Relaxed structures: Fm-3m ZrO2(110) on Imma Zn2SnO4(010) [spinel (110)]

3 cells of ZrO2(110) on 1 of Zn2SnO4(010), with [1-1-2] along [100]; the film is strained by −1.6% and −3.8% in the plane and +2.2% along its normal. The learned potential PET-MAD placed the film on the substrate, for up to three pairs of terminations. DFT then relaxed up to 6 Å on each side of the interface, with the rest of the substrate held and the rest of the film rigid, and the same atoms of each slab alone.

The interface (130 O, 16 Sn, 32 Zn and 33 Zr atoms), relaxed in r2SCAN+rVV10:
211
Lattice="5.9844 0 0 0 8.6596 0 0 0 57.6" pbc="T T F"
O 1.538 4.571 6.984
O 4.448 4.571 6.983
O 1.453 8.418 6.983
O 4.529 8.416 6.984
Zn 1.496 6.496 7.221
Zn 4.489 6.494 7.219
Zn 2.992 0.754 7.414
Zn 0.001 3.574 7.414
Sn 0 0.033 8.374
Sn 2.994 4.294 8.374
O 2.993 6.356 8.533
O 0.001 6.633 8.533
O 5.983 2.065 8.56
O 2.991 2.263 8.561
O 1.391 0.06 10.021
O 4.593 0.06 10.021
O 1.601 4.268 10.021
O 4.385 4.269 10.022
Zn 1.496 2.165 10.075
Zn 4.488 2.165 10.075
Zn 0 5.482 10.108
Zn 2.993 7.506 10.107
O 5.983 2.042 11.5
O 2.991 2.287 11.501
Sn 0 0 11.58
Sn 2.992 4.33 11.58
O 2.992 6.368 11.686
O 0 6.622 11.686
Zn 2.992 1.222 13.139
Zn 0 3.108 13.139
O 1.593 4.335 13.139
O 4.391 4.335 13.139
Zn 1.496 6.495 13.139
Zn 4.488 6.495 13.139
O 1.399 8.654 13.139
O 4.585 8.654 13.139
O 2.992 6.368 14.593
O 0 6.622 14.593
Sn 0 0 14.698
Sn 2.992 4.33 14.698
O 0 2.038 14.804
O 2.992 2.292 14.804
O 1.399 0.006 16.257
O 4.585 0.006 16.257
Zn 1.496 2.165 16.257
Zn 4.488 2.165 16.257
O 1.593 4.324 16.257
O 4.391 4.324 16.257
Zn 0 5.552 16.257
Zn 2.992 7.438 16.257
O 0 2.038 17.711
O 2.992 2.292 17.711
Sn 0 0 17.816
Sn 2.992 4.33 17.816
O 2.992 6.368 17.922
O 0 6.622 17.922
Zn 2.992 1.222 19.375
Zn 0 3.108 19.375
O 1.593 4.335 19.375
O 4.391 4.335 19.375
Zn 1.496 6.495 19.375
Zn 4.488 6.495 19.375
O 1.399 8.654 19.375
O 4.585 8.654 19.375
O 2.992 6.368 20.829
O 0 6.622 20.829
Sn 0 0 20.934
Sn 2.992 4.33 20.934
O 0 2.038 21.04
O 2.992 2.292 21.04
O 1.399 0.006 22.493
O 4.585 0.006 22.493
Zn 1.496 2.165 22.493
Zn 4.488 2.165 22.493
O 1.593 4.324 22.493
O 4.391 4.324 22.493
Zn 0 5.552 22.493
Zn 2.992 7.438 22.493
O 0 2.038 23.947
O 2.992 2.292 23.947
Sn 0 0 24.052
Sn 2.992 4.33 24.052
O 2.992 6.368 24.158
O 0 6.622 24.158
O 1.393 0.016 25.621
O 4.603 0.016 25.608
Zn 2.997 1.222 25.605
Zn 5.965 3.081 25.635
O 1.563 4.315 25.576
O 4.372 4.319 25.62
Zn 1.489 6.493 25.583
Zn 4.467 6.506 25.619
O 2.949 6.318 27.033
O 0.006 6.667 26.998
Sn 2.929 4.25 27.143
Sn 0.015 0.05 27.175
O 2.946 2.234 27.27
O 5.976 2.072 27.383
Zn 5.948 5.397 28.45
Zn 2.884 7.447 28.625
O 4.501 8.604 28.62
Zn 4.404 2.116 28.665
O 1.568 4.28 28.67
O 4.299 4.366 28.688
O 1.282 8.648 28.859
Zn 1.354 2.212 29.166
O 5.666 6.302 30.148
O 3.167 2.488 30.175
Sn 2.959 4.582 30.283
Sn 5.731 8.318 30.255
O 2.701 6.593 30.408
O 5.808 1.7 30.46
O 1.307 3.964 31.295
O 4.212 8.647 31.534
O 4.312 4.331 31.908
Zr 0.246 5.416 31.917
Zr 4.212 2.039 31.959
O 0.477 7.656 32.105
Zr 2.557 7.798 32.301
O 2.338 1.302 32.362
O 2.113 5.876 32.816
O 5.622 1.327 33.67
O 5.575 5.662 33.936
O 3.69 2.814 33.955
Zr 3.453 4.943 33.997
O 3.709 7.282 33.957
Zr 1.596 2.009 34.112
Zr 5.644 7.891 34.151
O 1.636 8.481 34.235
O 1.547 4.021 34.26
Zr 0.547 4.921 35.828
O 2.575 5.755 35.827
O 2.53 1.415 35.904
Zr 4.526 2.143 35.911
O 4.494 4.286 35.885
O 0.481 7.086 35.92
Zr 2.596 7.84 35.922
O 4.597 8.655 35.878
O 0.481 2.715 35.959
O 5.535 1.349 37.743
Zr 1.564 2.069 37.742
O 3.577 2.79 37.743
O 1.546 4.235 37.743
Zr 3.559 4.956 37.742
O 5.572 5.676 37.743
O 3.54 7.122 37.743
Zr 5.554 7.842 37.742
O 1.582 8.563 37.743
O 2.543 1.349 39.579
Zr 4.556 2.069 39.579
O 0.585 2.79 39.58
O 4.538 4.235 39.579
Zr 0.567 4.956 39.579
O 2.58 5.676 39.58
O 0.548 7.122 39.579
Zr 2.562 7.842 39.579
O 4.575 8.563 39.58
O 5.535 1.349 41.416
Zr 1.564 2.069 41.416
O 3.577 2.79 41.416
O 1.546 4.235 41.416
Zr 3.559 4.956 41.416
O 5.572 5.676 41.416
O 3.54 7.122 41.416
Zr 5.554 7.842 41.416
O 1.582 8.563 41.416
O 2.543 1.349 43.253
Zr 4.556 2.069 43.252
O 0.585 2.79 43.253
O 4.538 4.235 43.253
Zr 0.567 4.956 43.252
O 2.58 5.676 43.253
O 0.548 7.122 43.253
Zr 2.562 7.842 43.252
O 4.575 8.563 43.253
O 5.535 1.349 45.089
Zr 1.564 2.069 45.089
O 3.577 2.79 45.09
O 1.546 4.235 45.089
Zr 3.559 4.956 45.089
O 5.572 5.676 45.09
O 3.54 7.122 45.089
Zr 5.554 7.842 45.089
O 1.582 8.563 45.09
O 2.554 1.342 46.916
Zr 4.558 2.068 46.85
O 0.592 2.785 46.918
O 4.549 4.228 46.916
Zr 0.569 4.955 46.85
O 2.587 5.672 46.918
O 0.559 7.115 46.916
Zr 2.563 7.841 46.85
O 4.582 8.558 46.918
O 5.532 1.352 48.742
O 3.565 2.799 48.747
O 1.543 4.239 48.742
O 5.56 5.685 48.747
O 3.538 7.125 48.742
O 1.57 8.572 48.747
Zr 1.56 2.071 48.912
Zr 3.555 4.958 48.912
Zr 5.55 7.845 48.912
Zr 4.553 2.07 50.371
Zr 0.563 4.957 50.371
Zr 2.558 7.843 50.371
O 2.572 1.323 50.633
O 0.56 2.809 50.627
O 4.567 4.209 50.633
O 2.555 5.696 50.627
O 0.578 7.096 50.633
O 4.55 8.582 50.627

The strained slab of Fm-3m ZrO2(110) alone (66 O and 33 Zr atoms), relaxed in r2SCAN+rVV10:
99
Lattice="5.9844 0 0 0 8.6596 0 0 0 32" pbc="T T F"
O 2.558 1.329 6.781
O 0.549 2.812 6.781
O 4.553 4.215 6.781
O 2.544 5.698 6.781
O 0.563 7.102 6.781
O 4.538 8.585 6.781
Zr 4.545 2.07 7.026
Zr 0.556 4.957 7.026
Zr 2.551 7.843 7.026
Zr 1.553 2.071 8.49
Zr 3.548 4.957 8.49
Zr 5.543 7.843 8.49
O 5.529 1.346 8.657
O 3.561 2.795 8.657
O 1.539 4.233 8.657
O 5.556 5.681 8.657
O 3.534 7.119 8.657
O 1.567 8.568 8.657
O 2.529 1.351 10.489
O 0.575 2.792 10.489
O 4.524 4.237 10.489
O 2.57 5.679 10.489
O 0.534 7.124 10.489
O 4.565 8.565 10.489
Zr 4.545 2.071 10.55
Zr 0.555 4.957 10.55
Zr 2.55 7.844 10.55
O 5.524 1.351 12.326
Zr 1.553 2.071 12.325
O 3.566 2.792 12.326
O 1.534 4.237 12.326
Zr 3.547 4.957 12.325
O 5.561 5.678 12.326
O 3.529 7.124 12.326
Zr 5.542 7.844 12.325
O 1.571 8.565 12.326
O 2.532 1.351 14.162
Zr 4.545 2.071 14.162
O 0.574 2.792 14.163
O 4.527 4.237 14.162
Zr 0.555 4.957 14.162
O 2.568 5.678 14.163
O 0.537 7.124 14.162
Zr 2.55 7.844 14.162
O 4.563 8.565 14.163
O 5.524 1.351 15.999
Zr 1.553 2.071 15.999
O 3.566 2.792 15.999
O 1.534 4.237 15.999
Zr 3.547 4.957 15.999
O 5.561 5.678 15.999
O 3.529 7.124 15.999
Zr 5.542 7.844 15.999
O 1.571 8.565 15.999
O 2.532 1.351 17.836
Zr 4.545 2.071 17.835
O 0.574 2.792 17.836
O 4.527 4.237 17.836
Zr 0.555 4.957 17.835
O 2.568 5.678 17.836
O 0.537 7.124 17.836
Zr 2.55 7.844 17.835
O 4.563 8.565 17.836
O 5.524 1.351 19.672
Zr 1.553 2.071 19.672
O 3.566 2.792 19.673
O 1.534 4.237 19.672
Zr 3.547 4.957 19.672
O 5.561 5.678 19.673
O 3.529 7.124 19.672
Zr 5.542 7.844 19.672
O 1.571 8.565 19.673
Zr 4.547 2.07 21.433
Zr 0.557 4.957 21.433
Zr 2.552 7.843 21.433
O 2.542 1.343 21.499
O 0.581 2.787 21.501
O 4.537 4.23 21.499
O 2.576 5.674 21.501
O 0.548 7.117 21.499
O 4.571 8.56 21.501
O 5.521 1.354 23.325
O 3.553 2.8 23.33
O 1.532 4.241 23.325
O 5.548 5.687 23.33
O 3.526 7.127 23.325
O 1.559 8.574 23.33
Zr 1.549 2.073 23.495
Zr 3.544 4.96 23.495
Zr 5.538 7.846 23.495
Zr 4.541 2.072 24.954
Zr 0.551 4.959 24.954
Zr 2.546 7.845 24.954
O 2.561 1.325 25.216
O 0.549 2.811 25.21
O 4.556 4.211 25.216
O 2.543 5.698 25.21
O 0.566 7.098 25.216
O 4.538 8.584 25.21

The interface (130 O, 16 Sn, 32 Zn and 33 Zr atoms), relaxed in r2SCAN+rVV10:
211
Lattice="5.9844 0 0 0 8.6596 0 0 0 57.6" pbc="T T F"
O 0.005 2.157 6.82
O 2.995 2.173 6.816
O 2.994 6.004 6.91
O 0.005 6.984 6.913
Sn 0.003 0.271 7.058
Sn 2.993 4.059 7.056
Zn 1.502 6.497 8.296
Zn 4.493 6.492 8.294
O 1.439 0.024 8.534
O 4.549 0.022 8.531
Zn 2.995 1.258 8.549
O 1.557 4.306 8.531
O 4.429 4.306 8.532
Zn 0.001 3.07 8.552
O 2.991 6.412 9.848
O 5.983 6.577 9.848
Sn 2.993 4.396 10.072
Sn 0 8.593 10.072
O 0 1.984 10.187
O 2.993 2.345 10.184
Zn 1.499 2.163 11.602
Zn 4.491 2.166 11.603
O 1.59 4.351 11.613
O 4.395 4.352 11.613
Zn 0.001 5.582 11.572
Zn 2.993 7.408 11.573
O 1.402 8.638 11.612
O 4.583 8.639 11.612
O 0 2.038 13.055
O 2.992 2.292 13.055
Sn 0 0 13.161
Sn 2.992 4.33 13.161
O 2.992 6.368 13.266
O 0 6.622 13.266
Zn 2.992 1.222 14.72
Zn 0 3.108 14.72
O 1.593 4.335 14.72
O 4.391 4.335 14.72
Zn 1.496 6.495 14.72
Zn 4.488 6.495 14.72
O 1.399 8.654 14.72
O 4.585 8.654 14.72
O 2.992 6.368 16.173
O 0 6.622 16.173
Sn 0 0 16.279
Sn 2.992 4.33 16.279
O 0 2.038 16.384
O 2.992 2.292 16.384
O 1.399 0.006 17.837
O 4.585 0.006 17.837
Zn 1.496 2.165 17.837
Zn 4.488 2.165 17.837
O 1.593 4.324 17.837
O 4.391 4.324 17.837
Zn 0 5.552 17.837
Zn 2.992 7.438 17.837
O 0 2.038 19.291
O 2.992 2.292 19.291
Sn 0 0 19.396
Sn 2.992 4.33 19.396
O 2.992 6.368 19.502
O 0 6.622 19.502
Zn 2.992 1.222 20.956
Zn 0 3.108 20.956
O 1.593 4.335 20.956
O 4.391 4.335 20.956
Zn 1.496 6.495 20.956
Zn 4.488 6.495 20.956
O 1.399 8.654 20.956
O 4.585 8.654 20.956
O 2.992 6.368 22.409
O 0 6.622 22.409
Sn 0 0 22.514
Sn 2.992 4.33 22.514
O 0 2.038 22.62
O 2.992 2.292 22.62
O 1.399 0.006 24.073
O 4.585 0.006 24.073
Zn 1.496 2.165 24.073
Zn 4.488 2.165 24.073
O 1.593 4.324 24.073
O 4.391 4.324 24.073
Zn 0 5.552 24.073
Zn 2.992 7.438 24.073
O 5.982 2.038 25.537
O 2.995 2.291 25.501
Sn 0.006 0.003 25.636
Sn 2.989 4.328 25.626
O 2.982 6.364 25.721
O 0.004 6.624 25.729
Zn 2.985 1.164 27.111
Zn 4.501 6.504 27.147
Zn 5.981 3.113 27.19
O 1.618 4.315 27.193
O 4.427 4.364 27.158
Zn 1.482 6.479 27.187
O 4.594 8.64 27.202
O 1.365 8.655 27.19
O 3.025 6.378 28.573
O 3.108 2.307 28.71
Sn 3.076 4.354 28.736
O 0.005 6.581 28.664
Sn 5.938 8.624 28.809
O 5.865 2.068 28.923
Zn 1.58 2.174 29.881
O 1.434 0.189 30.104
Zn 2.81 7.556 30.098
O 1.673 4.391 30.204
Zn 5.966 5.35 30.218
O 4.56 8.529 30.343
Zn 4.365 2.056 30.405
O 4.315 4.251 30.395
O 2.706 2.282 31.593
O 3.12 6.739 31.921
Zr 2.94 4.715 32.027
O 5.708 5.951 32.106
O 5.083 1.524 32.316
Zr 5.037 7.819 32.283
Zr 1.075 1.865 32.683
O 1.169 3.939 32.659
O 1.009 8.449 32.66
O 4.121 3.989 33.577
Zr 0.069 4.906 34.043
O 4.031 8.413 34.007
Zr 4.138 1.945 34.213
O 2.2 5.639 34.203
O 2.143 1.339 34.334
Zr 1.994 7.696 34.252
O 0.066 2.677 34.43
O 0.009 6.95 34.388
O 4.94 1.185 36.041
O 3.125 2.83 36.021
O 4.959 5.479 36.013
Zr 1.079 2.049 36.111
O 1.018 4.209 36.095
Zr 2.971 4.945 36.118
O 3.028 7.104 36.12
Zr 5.037 7.712 36.066
O 1.064 8.515 36.055
O 2.005 1.287 37.914
Zr 4.018 2.007 37.914
O 0.047 2.728 37.914
O 4 4.173 37.914
Zr 0.029 4.894 37.914
O 2.042 5.614 37.914
O 0.01 7.06 37.914
Zr 2.023 7.78 37.914
O 4.037 8.501 37.914
O 4.997 1.287 39.751
Zr 1.026 2.007 39.75
O 3.039 2.728 39.751
O 1.008 4.173 39.751
Zr 3.021 4.894 39.75
O 5.034 5.614 39.751
O 3.002 7.06 39.751
Zr 5.016 7.78 39.75
O 1.044 8.501 39.751
O 2.005 1.287 41.587
Zr 4.018 2.007 41.587
O 0.047 2.728 41.588
O 4 4.173 41.587
Zr 0.029 4.894 41.587
O 2.042 5.614 41.588
O 0.01 7.06 41.587
Zr 2.023 7.78 41.587
O 4.037 8.501 41.588
O 4.997 1.287 43.424
Zr 1.026 2.007 43.424
O 3.039 2.728 43.424
O 1.008 4.173 43.424
Zr 3.021 4.894 43.424
O 5.034 5.614 43.424
O 3.002 7.06 43.424
Zr 5.016 7.78 43.424
O 1.044 8.501 43.424
O 2.005 1.287 45.261
Zr 4.018 2.007 45.26
O 0.047 2.728 45.261
O 4 4.173 45.261
Zr 0.029 4.894 45.26
O 2.042 5.614 45.261
O 0.01 7.06 45.261
Zr 2.023 7.78 45.26
O 4.037 8.501 45.261
Zr 1.028 2.006 47.022
Zr 3.023 4.893 47.022
Zr 5.018 7.779 47.022
O 5.008 1.28 47.087
O 3.046 2.723 47.089
O 1.018 4.166 47.087
O 5.041 5.61 47.089
O 3.013 7.053 47.087
O 1.052 8.496 47.089
O 2.002 1.29 48.914
O 0.035 2.737 48.918
O 3.997 4.177 48.914
O 2.029 5.623 48.918
O 0.007 7.063 48.914
O 4.024 8.51 48.918
Zr 4.014 2.009 49.083
Zr 0.025 4.896 49.083
Zr 2.019 7.782 49.083
Zr 1.022 2.008 50.542
Zr 3.017 4.895 50.542
Zr 5.012 7.781 50.542
O 5.027 1.261 50.804
O 3.014 2.747 50.798
O 1.037 4.147 50.804
O 5.009 5.634 50.798
O 3.032 7.034 50.804
O 1.019 8.52 50.798
